Relaxed structures: P63/mmc Ti3AlC2(0001) on P6/mmm LaZn5(0001)

3 cells of Ti3AlC2(0001) on 1 of LaZn5(0001), with [01-10] along [11-20]; the film is strained by +1.8% and +1.8% in the plane and −1.0% along its normal. The learned potential PET-MAD placed the film on the substrate, for up to three pairs of terminations. DFT then relaxed up to 6 Å on each side of the interface, with the rest of the substrate held and the rest of the film rigid, and the same atoms of each slab alone.

The interface (6 Al, 12 C, 3 La, 18 Ti and 15 Zn atoms), relaxed in r2SCAN+rVV10:
54
Lattice="5.4098 0 0 -2.7049 4.685 0 0 0 43.2" pbc="T T F"
La 0.001 0.002 7.284
Zn 2.709 1.568 7.277
Zn 0 3.121 7.274
Zn 2.696 0 9.362
Zn -1.352 2.342 9.367
Zn 1.349 2.341 9.364
La 0 0.002 11.47
Zn 2.702 1.559 11.46
Zn 0.001 3.123 11.46
Zn 2.705 0 13.557
Zn -1.352 2.343 13.557
Zn 1.353 2.342 13.558
Zn 2.703 1.563 15.641
Zn 0.004 3.121 15.641
La 2.705 4.683 15.628
Zn 1.326 2.291 17.729
Zn -1.382 2.396 17.724
Zn 0.064 4.684 17.724
Ti -2.699 4.684 19.822
Ti 2.706 1.562 19.949
Ti 0.008 3.12 19.949
C -0.887 1.54 20.956
C 1.819 3.141 20.959
C -0.919 4.682 20.956
Ti 0.902 1.552 22.237
Ti -1.803 3.129 22.236
Ti 0.916 4.683 22.236
C 2.71 1.56 23.522
C 0.005 3.122 23.522
C -2.7 4.684 23.52
Ti -0.898 1.558 24.574
Ti 1.807 3.119 24.574
Ti -0.898 4.681 24.574
Al 0.907 1.557 26.843
Al -1.798 3.119 26.843
Al 0.907 4.681 26.843
Ti -0.898 1.559 29.112
Ti 1.807 3.121 29.112
Ti -0.898 4.683 29.112
C 2.708 1.56 30.168
C 0.003 3.121 30.168
C -2.702 4.683 30.168
Ti 0.902 1.56 31.444
Ti 3.607 3.122 31.444
Ti 0.902 4.683 31.444
C 4.509 1.558 32.717
C 1.804 3.119 32.717
C -0.9 4.681 32.717
Ti 2.706 1.558 33.782
Ti 0.001 3.12 33.782
Ti 2.706 4.681 33.782
Al 0.912 1.559 36.005
Al -1.793 3.121 36.005
Al 0.912 4.683 36.005

The strained slab of P63/mmc Ti3AlC2(0001) alone (6 Al, 12 C and 18 Ti atoms), relaxed in r2SCAN+rVV10:
36
Lattice="5.4098 0 0 -2.7049 4.685 0 0 0 30.24" pbc="T T F"
Ti 2.713 1.56 7.07
Ti 0.008 3.121 7.07
Ti -2.697 4.683 7.07
C -0.895 1.557 8.055
C 1.81 3.119 8.055
C -0.895 4.681 8.055
Ti 0.909 1.558 9.383
Ti -1.796 3.12 9.383
Ti 0.909 4.681 9.383
C 2.713 1.559 10.65
C 0.008 3.12 10.65
C -2.697 4.682 10.65
Ti -0.895 1.557 11.704
Ti 1.81 3.119 11.704
Ti -0.895 4.68 11.704
Al 0.91 1.557 13.973
Al -1.795 3.118 13.973
Al 0.91 4.68 13.973
Ti -0.895 1.558 16.241
Ti 1.81 3.12 16.241
Ti -0.895 4.682 16.241
C 2.711 1.559 17.297
C 0.006 3.12 17.297
C -2.699 4.682 17.297
Ti 0.905 1.559 18.574
Ti -1.8 3.121 18.574
Ti 0.905 4.683 18.574
C -0.897 1.557 19.847
C 1.808 3.119 19.847
C -0.897 4.681 19.847
Ti 2.709 1.557 20.912
Ti 0.004 3.119 20.912
Ti -2.701 4.681 20.912
Al 0.915 1.558 23.135
Al -1.79 3.12 23.135
Al 0.915 4.682 23.135

The interface (6 Al, 12 C, 3 La, 18 Ti and 15 Zn atoms), relaxed in r2SCAN+rVV10:
54
Lattice="5.4098 0 0 -2.7049 4.685 0 0 0 43.2" pbc="T T F"
Zn 1.352 2.348 7.117
Zn 4.053 2.34 7.118
Zn 0 4.683 7.119
La 0.001 0.001 9.208
Zn 2.703 1.562 9.284
Zn 0.001 3.123 9.283
Zn 2.705 0 11.329
Zn -1.351 2.341 11.33
Zn 1.353 2.344 11.331
La 5.402 0.002 13.398
Zn 2.69 1.568 13.422
Zn 0 3.122 13.422
Zn 2.708 0.005 15.52
Zn 1.339 2.345 15.522
Zn 4.035 2.364 15.518
La 5.399 0.01 17.232
Zn 2.672 1.567 17.799
Zn -0.02 3.117 17.799
Ti 4.436 1.574 20.076
Ti 1.729 3.08 20.075
Ti -0.931 4.671 20.08
C 0.839 1.54 21.112
C 3.545 3.106 21.11
C 0.844 4.667 21.11
Ti 2.645 1.544 22.408
Ti -0.06 3.106 22.408
Ti 2.646 4.668 22.401
C 4.449 1.545 23.684
C 1.744 3.107 23.683
C -0.961 4.668 23.683
Ti 0.841 1.542 24.739
Ti 3.546 3.104 24.739
Ti 0.841 4.665 24.739
Al 2.646 1.542 27.008
Al -0.059 3.103 27.008
Al 2.646 4.665 27.008
Ti 0.84 1.543 29.276
Ti 3.545 3.105 29.276
Ti 0.84 4.667 29.276
C 4.447 1.544 30.332
C 1.742 3.105 30.332
C -0.963 4.667 30.332
Ti 2.64 1.544 31.609
Ti -0.065 3.106 31.609
Ti 2.64 4.667 31.609
C 0.838 1.542 32.882
C 3.543 3.104 32.882
C 0.838 4.665 32.882
Ti 4.444 1.542 33.947
Ti 1.74 3.104 33.947
Ti -0.965 4.666 33.947
Al 2.651 1.543 36.17
Al -0.054 3.105 36.17
Al 2.651 4.667 36.17

The interface (6 Al, 12 C, 3 La, 18 Ti and 15 Zn atoms), relaxed in r2SCAN+rVV10:
54
Lattice="5.4098 0 0 -2.7049 4.685 0 0 0 43.2" pbc="T T F"
Zn 1.352 2.348 7.297
Zn 4.053 2.34 7.298
Zn 0 4.683 7.299
La 0.001 0.001 9.388
Zn 2.703 1.562 9.463
Zn 0.001 3.123 9.463
Zn 2.705 0 11.509
Zn -1.351 2.341 11.51
Zn 1.353 2.344 11.511
Zn 2.706 1.562 13.591
Zn 0.007 3.121 13.591
La -2.701 4.683 13.581
Zn -1.347 2.34 15.678
Zn 1.359 2.34 15.681
Zn 0.008 4.682 15.678
La -2.696 4.68 17.718
Zn 2.715 1.558 17.789
Zn 0.009 3.12 17.789
Al -1.289 2.253 19.973
Al 1.418 2.428 19.977
Al -0.087 4.681 19.973
Ti 0.023 0.001 22.076
Ti 2.725 1.561 22.255
Ti 0.021 3.123 22.255
C 3.657 0.002 23.246
C 0.911 1.54 23.249
C -1.794 3.149 23.246
Ti 1.814 0.001 24.534
Ti -0.873 1.552 24.533
Ti 1.832 3.136 24.532
C 0.023 0.001 25.813
C 2.728 1.563 25.813
C 0.023 3.125 25.813
Ti 3.63 0.001 26.868
Ti 0.925 1.563 26.868
Ti -1.78 3.124 26.868
Al 1.829 0.002 29.137
Al -0.876 1.563 29.137
Al 1.829 3.125 29.137
Ti 3.63 0.001 31.406
Ti 0.925 1.562 31.406
Ti -1.78 3.124 31.406
C 0.024 0 32.458
C 2.729 1.562 32.458
C 0.024 3.123 32.458
Ti 1.828 0 33.716
Ti -0.877 1.562 33.716
Ti 1.828 3.124 33.716
C 0.926 1.561 35.044
C -1.779 3.123 35.044
C 0.926 4.684 35.044
Ti 2.729 1.561 36.005
Ti 0.024 3.123 36.005
Ti -2.681 4.684 36.005

The strained slab of P63/mmc Ti3AlC2(0001) alone (6 Al, 12 C and 18 Ti atoms), relaxed in r2SCAN+rVV10:
36
Lattice="5.4098 0 0 -2.7049 4.685 0 0 0 30.24" pbc="T T F"
Al -0.866 1.559 7.098
Al 1.838 3.121 7.098
Al -0.866 4.683 7.098
Ti 2.738 1.557 9.313
Ti 0.033 3.119 9.313
Ti -2.672 4.68 9.313
C 0.936 1.559 10.383
C -1.769 3.121 10.383
C 0.936 4.683 10.383
Ti -0.868 1.559 11.656
Ti 1.837 3.121 11.656
Ti -0.868 4.682 11.656
C 2.739 1.559 12.944
C 0.034 3.12 12.944
C -2.671 4.682 12.944
Ti 0.936 1.558 13.999
Ti -1.769 3.12 13.999
Ti 0.936 4.682 13.999
Al -0.865 1.559 16.268
Al 1.84 3.121 16.268
Al -0.865 4.682 16.268
Ti 0.936 1.558 18.537
Ti -1.769 3.12 18.537
Ti 0.936 4.681 18.537
C 2.74 1.558 19.589
C 0.035 3.119 19.589
C -2.67 4.681 19.589
Ti -0.866 1.558 20.847
Ti 1.839 3.119 20.847
Ti -0.866 4.681 20.847
C 0.937 1.557 22.175
C -1.768 3.118 22.175
C 0.937 4.68 22.175
Ti 2.74 1.557 23.136
Ti 0.035 3.118 23.136
Ti -2.67 4.68 23.136
